Relaxed crystal structures

Ga4Hf3O12 (R3), relaxed in r2SCAN:
{"group": "R3", "cell": {"a": 9.029, "c": 8.649}, "sites": [["Ga", "3a", 0, 0, 0], ["Hf", "9b", 0.1231, 0.405, 0.0206], ["Ga", "9b", 0.8784, 0.5746, 1.0055], ["O", "9b", 0.191, 0.0162, 0.1248], ["O", "9b", 0.7931, 0.9761, 0.8942], ["O", "9b", 0.1493, 0.4677, 0.2798], ["O", "9b", 0.8482, 0.5521, 0.7187]]}
